Relaxed structures from a DFT study of these cases:
- an O vacancy with added NH near the interface of amorphous SiO2 on amorphous InGaZnO4 (model 2)
- an O vacancy near the interface of amorphous SiO2 on amorphous InGaZnO4 (model 2)

They can include metastable forms and reference structures, such as a clean host or a free molecule. Learned potentials proposed many of the starting structures, and made any amorphous part.

A periodic cell (Ga20HIn20NO149Si35Zn20, charge +3, net moment 1 μB), relaxed in HSE06:
246
Lattice="11 0 0 0 11 0 0 0 26.7144" pbc="T T T"
O 4.596 3.059 0.025
O 6.432 0.953 0.286
Zn 9.249 0.782 0.388
O 6.714 6.53 0.385
Zn 10.474 3.401 0.518
O 7.111 3.468 0.519
Zn 5.26 10.474 0.478
H 9.117 7.164 0.828
O 6.613 9.053 0.845
O 9.559 9.983 0.892
Zn 2.976 7.839 1.262
N 9.641 6.461 1.355
Ga 2.268 10.823 1.408
O 8.918 5.382 1.502
Zn 0.561 6.199 1.555
O 9.317 2.285 1.664
Zn 2.113 2.836 1.768
O 4.119 6.419 1.751
O 1.48 9.2 1.776
O 4.021 0.001 1.873
O 0.678 4.243 1.87
O 1.37 1.129 2.3
In 8.089 9.556 2.347
In 5.995 6.693 2.373
In 7.755 3.324 2.624
O 1.683 6.889 2.934
Zn 10.422 1.274 2.96
O 3.386 3.503 2.955
O 7.696 7.655 3.202
O 6.742 5.037 3.412
In 3.146 5.476 3.401
O 8.906 0.091 3.485
Ga 4.572 10.35 3.514
O 6.484 2.054 3.572
Ga 1.673 8.606 3.708
O 6.416 10.208 3.739
O 3.562 8.845 3.826
In 0.077 4.238 3.938
Zn 4.643 2.461 3.985
O 8.992 4.085 4.247
Ga 8.481 6.035 4.203
O 0.243 2.232 4.426
O 10.315 6.319 4.363
Zn 1.83 1.062 4.5
O 4.668 6.431 4.484
O 3.854 0.674 4.579
Ga 7.301 0.779 4.614
O 0.903 10.086 4.592
Zn 6.988 8.611 5.09
O 1.716 4.884 5.183
Ga 5.859 5.111 5.173
Zn 9.935 10.806 5.25
O 4.533 3.778 5.5
O 7.237 6.587 5.529
Ga 3.856 7.83 5.547
O 1.872 7.857 5.583
O 8.721 1.366 5.737
O 8.612 9.416 5.792
O 5.248 9.055 6.029
Ga 2.81 3.745 6.204
In 0.298 6.436 6.243
O 6.264 0.978 6.325
O 2.412 1.927 6.343
In 9.143 3.316 6.427
O 7.017 4.268 6.407
Ga 1.152 9.526 6.471
In 4.392 0.107 6.591
O 0.085 0.024 6.881
O 9.544 5.377 6.983
O 4.211 6.808 7.104
O 2.784 9.888 7.25
Ga 7.779 5.858 7.254
Ga 0.903 1.546 7.417
Zn 6.235 2.766 7.358
O 10.854 8.345 7.401
Zn 7.995 0.602 7.457
O 10.964 3.113 7.471
Ga 8.991 8.836 7.487
Zn 5.748 7.968 7.668
O 7.694 7.608 7.948
O 2.804 4.231 7.993
O 8.111 2.441 8.181
O 1.162 6.178 8.195
Ga 3.096 6.186 8.412
O 4.417 0.671 8.636
O 8.464 10.182 8.612
Zn 0.789 4.32 8.732
Zn 3.385 2.524 8.898
O 5.411 3.118 9.036
O 7.239 5.314 9.01
O 1.669 1.486 9.088
Ga 0.59 7.804 9.239
O 5.303 8.852 9.244
In 3.448 9.795 9.248
O 2.54 7.781 9.572
O 4.269 5.875 9.836
Ga 8.592 2.641 9.937
Ga 5.7 4.702 9.926
Ga 8.671 5.937 10.02
O 10.043 7.142 9.957
Zn 9.727 10.485 10.047
O 9.948 1.426 10.144
O 0.422 9.51 10.101
In 5.249 1.347 10.509
Ga 0.657 1.928 10.539
O 9.248 4.262 10.571
In 6.776 8.81 10.624
O 1.014 3.796 10.729
O 3.686 2.663 10.869
O 7.295 2.013 11.127
O 3.365 10.624 11.119
Ga 3.708 7.09 11.21
O 7.807 7.018 11.26
O 5.943 10.613 11.447
O 8.568 9.667 11.508
Ga 2.687 3.9 11.673
O 5.982 4.708 11.738
In 1.476 10.09 11.795
O 5.296 7.858 12.003
O 0.851 1.095 12.135
Zn 10.503 4.545 12.065
O 2.995 5.654 12.234
In 9.564 7.938 12.264
O 2.687 8.266 12.302
In 7.503 0.321 12.556
O 10.796 6.336 12.585
Zn 6.936 3.33 12.684
In 4.274 9.676 12.847
In 6.674 6.305 12.91
Zn 1.422 7.043 13.177
O 0.241 9.03 13.314
O 2.442 3.432 13.422
O 6.173 1.815 13.541
O 10.305 3.388 13.686
O 8.029 4.631 13.674
O 2.345 10.478 13.84
O 8.886 0.496 13.936
O 8.166 7.486 13.883
In 0.916 2.025 13.965
O 5.514 10.477 14.236
In 3.376 5.033 14.3
O 5.205 6.146 14.455
Si 1.055 9.814 14.526
Si 9.139 3.982 14.688
Si 5.557 0.988 14.803
O 2.074 6.474 15.026
O 0.095 0.019 15.056
O 4.112 1.6 15.198
Si 9.463 10.819 15.245
Si 8.114 7.982 15.429
O 8.358 2.856 15.528
O 9.043 9.287 15.455
O 3.938 8.192 15.578
Si 5.224 7.215 15.719
O 6.524 8.135 15.741
O 1.609 2.455 15.778
O 9.833 4.933 15.814
O 1.358 8.857 15.772
Si 2.443 7.706 16.033
O 6.52 1.084 16.1
Si 3.135 2.417 16.171
O 3.783 4.011 16.202
O 9.081 0.58 16.598
Si 7.933 1.705 16.573
O 8.619 7.017 16.594
O 5.003 6.253 16.996
Si 9.38 5.722 17.16
Si 4.708 4.721 17.404
O 6.072 3.913 17.477
O 2.471 7.38 17.59
O 3.209 1.896 17.675
O 7.9 2.254 18.08
O 8.404 4.862 18.114
O 10.583 6.204 18.121
O 0.777 0.754 18.383
Si 7.348 3.706 18.464
Si 2.054 1.72 18.782
O 3.938 4.646 18.793
Si 2.579 7.835 19.137
O 1.453 3.146 19.24
O 9.884 9.746 19.214
O 2.972 9.386 19.327
Si 10.881 0.011 19.52
Si 10.873 6.502 19.691
O 1.18 7.432 19.81
O 3.712 6.996 19.894
O 2.913 1.004 19.956
O 6.922 3.693 20.001
Si 3.838 5.433 20.21
O 9.971 1.096 20.332
O 0.079 5.071 20.447
O 9.727 7.397 20.417
Si 2.572 10.504 20.433
Si 1.256 3.967 20.613
Si 9.331 8.956 20.555
O 0.979 10.433 20.574
O 7.746 9.015 20.932
O 2.595 4.786 20.997
O 5.148 5.311 21.095
Si 6.451 4.428 21.345
Si 9.452 0.542 21.765
O 1.038 2.845 21.769
O 7.626 5.44 21.771
O 9.861 9.931 21.805
O 7.84 0.501 21.924
O 3.232 10.291 21.867
Si 7.323 9.969 22.195
O 5.736 9.874 22.278
O 6.037 3.321 22.446
O 10.109 1.454 22.924
Si 4.432 10.574 22.872
Si 0.517 2.21 23.136
Si 8.35 5.825 23.141
O 4.747 1.123 23.169
O 9.685 4.9 23.238
O 8.953 7.324 23.259
Si 5.276 2.567 23.618
O 7.914 9.616 23.689
O 1.418 1.165 24.035
O 3.93 3.324 24.214
O 0.513 3.413 24.222
O 7.333 5.505 24.338
Si 8.959 8.55 24.309
O 3.995 9.874 24.263
Si 10.738 4.795 24.421
O 0.856 5.97 24.428
O 3.153 7.351 24.766
O 10.408 9.05 24.781
O 6.317 2.498 24.874
O 5.684 8.111 25.19
Si 4.131 8.58 25.186
Si 2.071 6.345 25.407
Si 1.189 1.287 25.634
Si 3.406 3.494 25.721
O 8.277 7.999 25.722
O 9.968 4.71 25.869
O 2.784 4.974 25.954
O 10.715 1.685 26.169
In 7.874 5.054 26.173
O 2.226 2.44 26.273
Si 6.791 7.962 26.34
O 1.582 10.866 26.359
Si 6.093 2.422 26.48
In 0.229 9.157 26.61
O 1.403 7.157 26.69
O 3.832 9.086 26.697

A periodic cell (Ga20HIn20NO149Si35Zn20, charge +2), relaxed in HSE06:
246
Lattice="11 0 0 0 11 0 0 0 26.7144" pbc="T T T"
O 6.841 1.155 0.115
O 1.531 6.767 0.063
O 3.521 9.069 0.078
Zn 8.882 0.956 0.254
N 0.156 7.14 0.297
Zn 10.564 3.335 0.603
O 7.092 3.682 0.572
O 6.794 6.766 0.714
Zn 5.562 10.882 0.68
O 6.598 9.296 0.928
O 9.505 10.289 1.107
Ga 2.398 10.593 1.173
Zn 2.834 7.699 1.363
O 9.334 2.273 1.698
Zn 2.17 2.654 1.746
O 4.077 6.292 1.711
O 4.094 0.04 1.805
O 1.399 9.178 1.805
O 9.033 5.405 1.92
O 0.75 4.125 1.987
O 1.457 0.933 2.118
Zn 10.953 6.159 2.112
In 8.055 9.551 2.492
Zn 10.459 0.853 2.601
In 5.829 6.707 2.592
In 7.874 3.407 2.668
O 3.381 3.405 2.949
O 1.607 6.851 2.909
In 2.996 5.369 3.301
O 7.552 7.722 3.426
O 6.527 2.118 3.518
Ga 4.528 10.321 3.491
O 8.859 0.059 3.603
O 6.832 5.156 3.642
Ga 8.608 6.006 3.718
Ga 1.571 8.596 3.661
O 3.495 8.819 3.703
O 6.358 10.27 3.753
Zn 4.696 2.483 4.008
In 0.151 3.726 3.962
O 10.244 6.623 4.233
O 0.15 1.743 4.308
O 9.156 4.069 4.317
Zn 1.866 0.876 4.396
O 4.531 6.39 4.419
O 3.837 0.678 4.521
Ga 7.273 0.823 4.612
O 0.873 10.056 4.617
O 1.597 4.752 5.119
Zn 6.904 8.689 5.227
Zn 9.991 0.077 5.256
Ga 5.776 5.221 5.334
O 4.521 3.795 5.519
O 1.781 7.839 5.524
Ga 3.716 7.815 5.465
O 8.635 1.437 5.772
O 5.045 9.097 5.948
O 8.448 9.558 6.005
In 0.235 6.422 6.14
O 6.632 6.813 6.148
Ga 2.783 3.72 6.199
O 6.19 1.011 6.293
O 2.351 1.908 6.285
In 9.054 3.361 6.445
O 7.034 4.29 6.407
Ga 1.098 9.55 6.481
In 4.316 0.13 6.559
O 0.029 0.054 6.938
O 9.515 5.421 6.932
O 3.938 6.756 7.014
Zn 6.203 2.777 7.34
Ga 7.747 5.883 7.32
O 2.72 9.917 7.254
Zn 7.923 0.547 7.439
Ga 0.88 1.588 7.428
O 10.909 3.145 7.432
O 10.886 8.386 7.435
Zn 5.52 7.788 7.53
Ga 9.059 8.898 7.584
O 2.811 4.206 7.949
O 8.061 2.415 8.183
O 1.046 6.151 8.189
O 8.232 7.453 8.345
Ga 2.959 6.071 8.39
O 4.408 0.683 8.606
O 8.389 10.192 8.749
Zn 0.199 4.488 8.838
Zn 3.337 2.572 8.909
O 5.391 3.135 9.031
O 7.2 5.312 9.048
O 5.419 8.835 9.047
O 1.658 1.517 9.086
Ga 0.644 7.881 9.246
In 3.527 9.773 9.199
O 2.555 7.797 9.537
O 4.208 5.868 9.791
Ga 8.713 6.232 9.83
Ga 8.617 2.771 9.88
Ga 5.667 4.729 9.923
O 0.489 9.634 10.046
Zn 9.793 10.6 10.069
O 9.96 1.546 10.168
O 9.498 4.449 10.167
O 10.305 7.146 10.241
In 5.28 1.41 10.448
In 6.946 8.956 10.399
Ga 0.692 1.993 10.547
O 1.032 3.841 10.796
O 3.685 2.674 10.876
O 7.351 2.189 11.12
O 3.452 10.603 11.077
Ga 3.701 7.111 11.162
O 7.854 7.144 11.195
O 6.065 10.691 11.308
O 8.67 9.753 11.524
Ga 2.719 3.937 11.683
O 5.924 4.79 11.743
In 1.542 10.126 11.768
O 5.307 7.926 11.87
Zn 10.552 4.691 11.951
O 0.913 1.125 12.123
O 3.009 5.695 12.237
In 9.627 7.974 12.271
O 2.698 8.278 12.282
In 7.585 0.421 12.476
Zn 6.894 3.42 12.693
O 10.768 6.341 12.827
In 6.674 6.437 12.805
In 4.349 9.677 12.783
Zn 1.445 7.08 13.204
O 0.295 9.072 13.309
O 2.522 3.467 13.442
O 6.169 1.854 13.492
O 10.307 3.465 13.595
O 8.057 4.747 13.559
O 8.142 7.598 13.841
O 2.426 10.483 13.809
O 8.97 0.684 13.857
In 0.916 2.122 13.916
O 5.6 10.493 14.168
In 3.435 5.093 14.291
O 5.247 6.237 14.417
Si 1.123 9.86 14.505
Si 9.151 4.089 14.583
Si 5.598 1 14.758
O 0.151 0.072 15.007
O 2.158 6.527 15.082
O 4.138 1.541 15.206
Si 9.511 10.965 15.161
O 8.295 3.004 15.426
Si 8.155 8.098 15.381
O 8.973 9.473 15.362
O 1.629 2.461 15.743
O 9.85 4.993 15.746
Si 5.28 7.235 15.731
O 4.015 8.243 15.653
O 6.592 8.131 15.824
O 1.427 8.923 15.773
O 6.578 1.148 16.048
Si 3.154 2.397 16.136
Si 2.509 7.775 16.078
O 3.858 3.971 16.157
O 9.165 0.768 16.506
Si 7.969 1.843 16.494
O 8.86 7.207 16.505
O 5.058 6.206 16.96
Si 9.396 5.809 17.072
Si 4.637 4.724 17.427
O 2.52 7.489 17.65
O 3.172 1.893 17.655
O 5.916 3.884 17.834
O 8.238 5.049 17.902
O 7.96 2.409 18.001
O 10.568 6.125 18.138
O 0.75 0.702 18.374
Si 7.391 3.821 18.498
O 3.63 4.777 18.66
Si 2.013 1.697 18.754
O 1.379 3.107 19.222
Si 2.557 7.852 19.224
O 9.882 9.678 19.201
O 2.958 9.384 19.506
Si 10.834 10.979 19.51
Si 10.843 6.468 19.699
O 1.121 7.438 19.811
O 2.874 1.015 19.948
O 3.632 6.972 20.029
O 7.345 3.857 20.105
Si 3.758 5.38 20.161
O 9.854 1.042 20.265
O 9.671 7.34 20.416
O 0.079 5.054 20.476
Si 9.268 8.902 20.526
Si 2.511 10.558 20.529
Si 1.219 3.908 20.612
O 0.913 10.483 20.627
O 5.186 5.138 20.8
O 7.668 8.942 20.845
O 2.596 4.667 21.019
Si 6.493 4.416 21.354
Si 9.31 0.501 21.696
O 0.94 2.776 21.74
O 7.692 0.429 21.799
O 9.743 9.896 21.777
O 3.115 10.471 22.003
O 5.572 9.744 22.115
Si 7.167 9.897 22.079
O 7.346 5.508 22.161
O 5.984 3.195 22.284
O 9.94 1.441 22.848
Si 4.412 10.499 22.926
Si 0.374 2.143 23.093
O 4.997 0.951 23.317
O 9.578 4.936 23.357
Si 8.242 5.87 23.44
O 8.882 7.364 23.419
Si 5.372 2.486 23.567
O 7.668 9.596 23.609
O 1.256 1.087 23.977
O 3.961 3.133 24.115
O 0.394 3.345 24.177
Si 8.792 8.691 24.338
O 3.974 9.783 24.304
O 0.872 5.875 24.43
Si 10.693 4.74 24.465
O 6.455 2.68 24.776
O 7.445 5.605 24.795
O 3.152 7.274 24.818
O 10.155 9.395 24.771
Si 4.009 8.568 25.341
Si 2.152 6.145 25.357
O 5.561 8.121 25.461
Si 1.077 1.196 25.587
Si 3.446 3.284 25.625
O 2.906 4.792 25.813
O 8.185 8.208 25.815
O 10.076 4.702 25.984
O 10.641 1.657 26.173
O 2.232 2.29 26.17
H 10.652 6.606 26.312
O 1.452 10.757 26.254
Si 6.27 2.625 26.378
Si 6.746 8.103 26.526
O 4.661 2.848 26.635
In 8.145 5.373 26.663
In 10.905 9.272 26.674

A periodic cell (Ga20HIn20NO149Si35Zn20, charge +1, net moment 1 μB), relaxed in HSE06:
246
Lattice="11 0 0 0 11 0 0 0 26.7144" pbc="T T T"
O 1.309 6.963 0.04
O 6.905 1.262 0.13
O 3.535 9.084 0.144
In 0.104 9.179 0.076
Zn 8.931 1.046 0.216
Zn 10.612 3.377 0.561
O 7.15 3.76 0.578
O 6.731 6.779 0.699
H 9.155 7.722 0.651
O 6.8 9.343 0.931
O 9.718 10.487 1.031
Zn 5.825 10.976 0.964
Ga 2.545 10.574 1.153
Zn 2.765 7.627 1.295
N 9.785 7.905 1.434
Zn 0.087 6.212 1.642
O 9.395 2.345 1.705
Zn 2.256 2.648 1.687
O 4.026 6.274 1.73
O 1.464 9.189 1.797
O 4.21 0.018 1.858
O 0.84 4.148 1.908
O 9.147 5.495 1.908
O 1.587 0.911 2.114
In 8.41 9.306 2.438
Zn 10.514 0.794 2.477
In 5.798 6.667 2.598
In 7.897 3.408 2.687
O 1.474 6.804 2.905
O 3.39 3.384 2.981
In 2.941 5.355 3.299
O 6.553 2.048 3.436
O 7.47 7.665 3.47
Ga 4.554 10.238 3.542
O 6.858 5.108 3.603
O 8.912 10.931 3.562
Ga 8.667 6.077 3.708
Ga 1.543 8.542 3.654
O 3.477 8.756 3.701
O 6.378 10.209 3.741
In 0.189 3.706 3.853
Zn 4.732 2.433 3.986
O 0.174 1.719 4.208
Zn 1.901 0.838 4.263
O 9.232 4.135 4.295
O 4.516 6.326 4.426
O 3.847 0.638 4.508
Ga 7.293 0.718 4.515
O 10.02 6.876 4.586
O 0.889 10.034 4.587
O 1.61 4.71 5.077
Zn 10.072 0.168 5.17
Zn 6.892 8.676 5.177
Ga 5.806 5.175 5.303
O 4.576 3.729 5.526
O 1.773 7.814 5.526
Ga 3.705 7.777 5.459
O 8.624 1.425 5.655
O 5.021 9.072 5.929
O 8.313 9.629 6.103
O 6.182 0.982 6.247
Ga 2.809 3.678 6.15
In 0.204 6.428 6.184
O 6.626 6.757 6.16
O 2.387 1.867 6.274
In 9.06 3.307 6.391
O 7.08 4.247 6.376
In 4.293 0.132 6.542
Ga 1.092 9.533 6.453
O 0.023 0.043 6.896
O 3.921 6.756 7.028
O 9.542 5.313 7.137
Zn 7.894 0.442 7.326
Zn 6.21 2.727 7.291
Ga 7.744 5.829 7.326
O 2.698 9.915 7.256
Ga 0.915 1.551 7.408
O 10.917 3.081 7.356
Zn 5.529 7.77 7.502
O 10.877 8.391 7.455
Ga 9.046 8.878 7.582
O 2.842 4.181 7.896
O 8.074 2.323 8.134
O 1.042 6.132 8.181
O 8.226 7.425 8.335
Ga 2.949 6.02 8.375
O 4.41 0.653 8.596
Zn 10.957 4.543 8.658
O 8.376 10.152 8.789
Zn 3.337 2.57 8.891
O 5.412 3.102 8.998
O 5.421 8.795 9.041
O 1.661 1.51 9.083
O 7.174 5.294 9.055
Ga 0.644 7.867 9.248
In 3.537 9.739 9.179
O 2.551 7.775 9.542
Ga 8.601 2.724 9.832
O 4.171 5.812 9.8
Ga 8.695 6.214 9.821
Ga 5.644 4.689 9.915
O 9.48 4.416 10.144
O 0.486 9.613 10.053
Zn 9.807 10.597 10.062
O 9.963 1.534 10.167
O 10.302 7.114 10.234
In 7.008 8.982 10.317
In 5.285 1.383 10.415
Ga 0.689 2.007 10.536
O 3.72 2.686 10.854
O 1.039 3.814 10.871
O 7.349 2.169 11.103
Ga 3.686 7.091 11.149
O 3.463 10.586 11.059
O 7.852 7.156 11.177
O 6.078 10.665 11.287
O 8.693 9.752 11.535
Ga 2.73 3.914 11.691
O 5.929 4.774 11.736
In 1.553 10.122 11.755
Zn 10.569 4.683 11.929
O 5.284 7.891 11.87
O 0.917 1.114 12.111
O 2.996 5.682 12.246
In 9.631 7.965 12.258
O 2.688 8.268 12.273
In 7.59 0.407 12.46
Zn 6.91 3.409 12.677
O 10.757 6.328 12.828
In 6.669 6.438 12.775
In 4.366 9.655 12.751
Zn 1.443 7.061 13.184
O 0.295 9.065 13.3
O 6.178 1.847 13.487
O 2.59 3.429 13.457
O 10.329 3.459 13.609
O 8.067 4.731 13.561
O 8.143 7.582 13.834
O 2.431 10.479 13.798
O 8.951 0.668 13.867
In 0.943 2.118 13.898
O 5.593 10.486 14.153
In 3.457 5.091 14.278
O 5.267 6.227 14.414
Si 1.128 9.853 14.487
Si 9.165 4.08 14.586
Si 5.605 0.99 14.747
O 0.156 0.063 14.996
O 2.164 6.514 15.07
O 4.155 1.536 15.225
Si 9.519 10.946 15.157
O 8.312 2.994 15.435
Si 8.157 8.084 15.371
O 8.997 9.447 15.364
O 4.021 8.235 15.63
O 1.637 2.445 15.739
Si 5.292 7.235 15.717
O 9.855 4.986 15.761
O 6.592 8.147 15.81
O 1.433 8.916 15.758
O 6.593 1.124 16.035
Si 3.162 2.403 16.134
Si 2.515 7.767 16.052
O 3.862 3.98 16.155
O 9.176 0.745 16.506
Si 7.98 1.821 16.486
O 8.827 7.183 16.51
O 5.081 6.212 16.954
Si 9.395 5.801 17.085
Si 4.653 4.73 17.417
O 2.533 7.483 17.625
O 3.181 1.93 17.666
O 5.93 3.877 17.809
O 8.261 5.019 17.93
O 7.958 2.377 17.998
O 10.556 6.158 18.152
O 0.77 0.75 18.415
Si 7.393 3.79 18.495
O 3.661 4.798 18.662
Si 2.041 1.738 18.783
Si 2.578 7.883 19.187
O 1.415 3.146 19.266
O 9.896 9.742 19.262
O 2.985 9.421 19.436
Si 10.876 0.022 19.565
Si 10.862 6.515 19.705
O 1.143 7.485 19.785
O 2.918 1.044 19.96
O 3.66 7.018 19.999
O 7.318 3.799 20.101
Si 3.796 5.429 20.151
O 9.929 1.097 20.345
O 9.709 7.396 20.445
O 0.118 5.109 20.488
Si 2.577 10.568 20.509
Si 1.26 3.967 20.646
Si 9.317 8.957 20.599
O 0.98 10.495 20.642
O 5.235 5.205 20.774
O 2.641 4.729 21.026
O 7.729 9.005 20.976
Si 6.496 4.413 21.345
Si 9.4 0.555 21.782
O 0.988 2.858 21.793
O 9.838 9.949 21.836
O 7.784 0.488 21.916
O 3.239 10.415 21.947
O 7.409 5.465 22.132
Si 7.283 9.956 22.237
O 5.926 3.236 22.29
O 5.697 9.8 22.352
O 10.032 1.493 22.929
Si 4.432 10.547 22.995
Si 0.452 2.234 23.164
O 4.892 1.05 23.345
O 9.625 4.937 23.386
Si 8.268 5.835 23.433
O 8.861 7.347 23.381
Si 5.323 2.571 23.604
O 7.894 9.673 23.731
O 1.364 1.173 24.009
O 3.959 3.289 24.173
O 0.458 3.428 24.247
O 0.924 5.956 24.377
Si 8.903 8.598 24.4
O 3.909 9.858 24.353
Si 10.758 4.841 24.5
O 6.441 2.721 24.783
O 7.455 5.552 24.773
O 3.149 7.336 24.899
O 10.334 9.085 24.905
Si 3.997 8.636 25.385
Si 2.06 6.288 25.476
O 5.569 8.248 25.475
Si 1.17 1.237 25.624
Si 3.452 3.436 25.691
O 8.173 8.084 25.796
O 2.812 4.894 25.924
O 10.148 4.84 26.029
O 10.724 1.722 26.16
O 2.307 2.346 26.226
O 1.548 10.796 26.262
Si 6.294 2.718 26.394
Si 6.743 8.145 26.544
O 4.7 3.011 26.673
In 8.18 5.451 26.652

A periodic cell (Ga20HIn20NO149Si35Zn20, charge +1, net moment 1 μB), relaxed in HSE06:
246
Lattice="11 0 0 0 11 0 0 0 26.7144" pbc="T T T"
In 0.168 9.149 0.041
O 6.915 1.295 0.105
O 3.567 9.093 0.125
Zn 8.988 1.064 0.199
Zn 10.651 3.469 0.61
O 7.164 3.776 0.56
H 9.194 7.801 0.638
O 6.734 6.791 0.708
O 6.793 9.357 0.925
Zn 5.818 10.99 0.871
O 9.761 10.48 1.012
Ga 2.574 10.59 1.143
Zn 2.739 7.604 1.236
N 9.752 7.964 1.48
O 9.428 2.351 1.7
Zn 2.265 2.649 1.717
O 4.01 6.264 1.706
O 4.244 0.039 1.838
O 1.502 9.218 1.805
O 9.067 5.438 1.946
O 0.879 4.141 2.014
O 1.622 0.909 2.142
Zn 10.827 6.405 2.226
In 8.361 9.327 2.446
Zn 10.548 0.78 2.454
In 7.881 3.37 2.64
In 5.768 6.651 2.593
O 1.547 6.869 2.895
O 3.44 3.373 2.988
In 2.906 5.322 3.246
O 6.564 2.021 3.446
O 7.456 7.624 3.497
Ga 4.593 10.265 3.512
O 6.79 5.063 3.613
Ga 1.642 8.609 3.641
O 8.924 10.938 3.553
O 3.546 8.772 3.719
Ga 8.539 5.984 3.751
O 6.409 10.183 3.76
In 0.131 3.677 3.896
Zn 4.755 2.424 4.011
O 0.165 1.69 4.217
Zn 1.921 0.86 4.287
O 9.151 4.054 4.313
O 10.151 6.63 4.338
O 4.481 6.293 4.421
O 3.877 0.628 4.522
Ga 7.321 0.703 4.522
O 0.925 10.042 4.603
O 1.583 4.706 5.091
Zn 10.092 0.152 5.163
Zn 6.881 8.655 5.191
Ga 5.763 5.154 5.322
Ga 3.721 7.747 5.463
O 1.789 7.81 5.516
O 4.568 3.694 5.571
O 8.637 1.379 5.69
O 5.036 9.037 5.969
In 0.244 6.395 6.122
O 8.35 9.566 6.07
O 2.347 1.863 6.249
Ga 2.789 3.668 6.155
O 6.621 6.731 6.154
O 6.197 0.956 6.259
In 9.03 3.284 6.398
O 7.06 4.233 6.392
In 4.323 0.082 6.544
Ga 1.101 9.523 6.459
O 0.018 0.019 6.911
O 9.546 5.336 7.047
O 3.933 6.714 7.028
Zn 7.902 0.431 7.342
Zn 6.184 2.708 7.291
Ga 7.742 5.811 7.323
O 2.706 9.898 7.262
Ga 0.896 1.541 7.405
O 10.889 3.069 7.36
O 10.879 8.357 7.422
Zn 5.53 7.737 7.524
Ga 9.053 8.856 7.576
O 2.818 4.159 7.906
O 8.058 2.318 8.144
O 1.042 6.122 8.163
O 8.225 7.405 8.33
Ga 2.947 6 8.379
O 4.411 0.641 8.593
Zn 10.963 4.54 8.639
O 8.38 10.134 8.775
Zn 3.332 2.551 8.892
O 5.404 3.092 9.004
O 1.653 1.5 9.076
O 7.183 5.277 9.056
O 5.42 8.777 9.053
Ga 0.646 7.848 9.229
In 3.537 9.726 9.183
O 2.552 7.756 9.535
Ga 8.604 2.721 9.833
O 4.177 5.801 9.8
Ga 8.696 6.209 9.821
Ga 5.649 4.678 9.917
O 0.492 9.601 10.032
Zn 9.811 10.586 10.049
O 9.492 4.413 10.124
O 9.962 1.525 10.163
O 10.302 7.112 10.225
In 7.002 8.973 10.329
In 5.286 1.377 10.415
Ga 0.689 2 10.534
O 3.711 2.664 10.857
O 1.042 3.805 10.874
O 7.354 2.169 11.106
Ga 3.69 7.081 11.148
O 3.464 10.575 11.059
O 7.854 7.149 11.177
O 6.08 10.664 11.288
O 8.694 9.749 11.526
Ga 2.734 3.904 11.69
O 5.931 4.768 11.737
In 1.549 10.113 11.743
Zn 10.577 4.677 11.925
O 5.287 7.887 11.873
O 0.916 1.105 12.108
O 3 5.673 12.245
In 9.633 7.963 12.253
O 2.686 8.259 12.267
In 7.593 0.407 12.458
Zn 6.913 3.405 12.682
O 10.76 6.325 12.82
In 6.674 6.431 12.777
In 4.36 9.648 12.758
Zn 1.447 7.049 13.179
O 0.293 9.066 13.288
O 6.177 1.844 13.487
O 2.594 3.421 13.456
O 10.334 3.46 13.609
O 8.073 4.731 13.557
O 8.147 7.584 13.83
O 2.432 10.472 13.79
O 8.957 0.671 13.861
In 0.946 2.112 13.895
O 5.593 10.483 14.153
In 3.46 5.083 14.278
O 5.27 6.221 14.409
Si 1.126 9.85 14.477
Si 9.17 4.082 14.586
Si 5.606 0.987 14.749
O 0.158 0.06 14.99
O 2.165 6.507 15.065
O 4.157 1.53 15.232
Si 9.52 10.95 15.153
O 8.313 2.997 15.432
Si 8.158 8.088 15.367
O 8.993 9.453 15.359
O 4.021 8.231 15.614
O 1.64 2.441 15.737
Si 5.293 7.233 15.71
O 1.429 8.908 15.744
O 9.858 4.99 15.761
O 6.592 8.146 15.801
O 6.598 1.123 16.033
Si 2.515 7.765 16.043
Si 3.163 2.4 16.138
O 3.864 3.978 16.154
O 9.181 0.752 16.502
Si 7.983 1.825 16.486
O 8.83 7.188 16.504
O 5.083 6.212 16.948
Si 9.393 5.806 17.084
Si 4.652 4.733 17.417
O 2.537 7.494 17.617
O 3.179 1.937 17.672
O 5.924 3.878 17.817
O 8.253 5.024 17.919
O 7.958 2.383 17.997
O 10.548 6.163 18.158
O 0.766 0.769 18.42
Si 7.392 3.796 18.497
O 3.653 4.816 18.654
Si 2.039 1.753 18.791
Si 2.574 7.903 19.178
O 1.421 3.165 19.269
O 9.886 9.764 19.269
O 2.984 9.441 19.424
Si 10.873 0.039 19.57
Si 10.86 6.534 19.707
O 1.135 7.513 19.769
O 2.913 1.057 19.97
O 3.651 7.039 19.994
O 7.328 3.814 20.102
Si 3.801 5.451 20.142
O 9.938 1.117 20.36
O 9.707 7.414 20.447
O 0.133 5.133 20.494
Si 2.574 10.577 20.509
Si 9.315 8.976 20.609
O 0.978 10.498 20.638
Si 1.272 3.987 20.651
O 5.255 5.246 20.736
O 2.659 4.743 21.027
O 7.728 9.032 20.985
Si 6.499 4.447 21.335
Si 9.418 0.573 21.8
O 1.001 2.876 21.795
O 9.843 9.963 21.847
O 7.803 0.516 21.938
O 3.226 10.412 21.95
O 7.411 5.492 22.13
Si 7.285 9.987 22.245
O 5.898 3.285 22.278
O 5.697 9.864 22.338
O 10.06 1.507 22.945
Si 4.425 10.594 22.986
Si 0.474 2.262 23.174
O 4.84 1.115 23.311
O 9.621 4.95 23.389
Si 8.269 5.853 23.437
O 8.865 7.365 23.387
Si 5.291 2.625 23.591
O 7.876 9.682 23.742
O 1.392 1.214 24.027
O 3.944 3.361 24.176
O 0.477 3.466 24.243
O 0.917 5.998 24.332
Si 8.904 8.618 24.403
O 3.949 9.917 24.365
Si 10.765 4.872 24.497
O 6.423 2.744 24.76
O 7.454 5.573 24.777
O 3.2 7.372 24.805
O 10.325 9.132 24.894
Si 2.06 6.384 25.407
Si 4.026 8.66 25.358
O 5.598 8.265 25.456
Si 1.196 1.289 25.643
Si 3.444 3.522 25.698
O 8.194 8.09 25.81
O 2.786 4.98 25.916
O 10.158 4.865 26.024
O 10.757 1.782 26.184
O 2.321 2.412 26.246
O 1.578 10.841 26.268
Si 6.293 2.751 26.37
Si 6.753 8.149 26.543
O 1.329 7.168 26.623
O 4.708 3.089 26.662
In 8.203 5.473 26.65
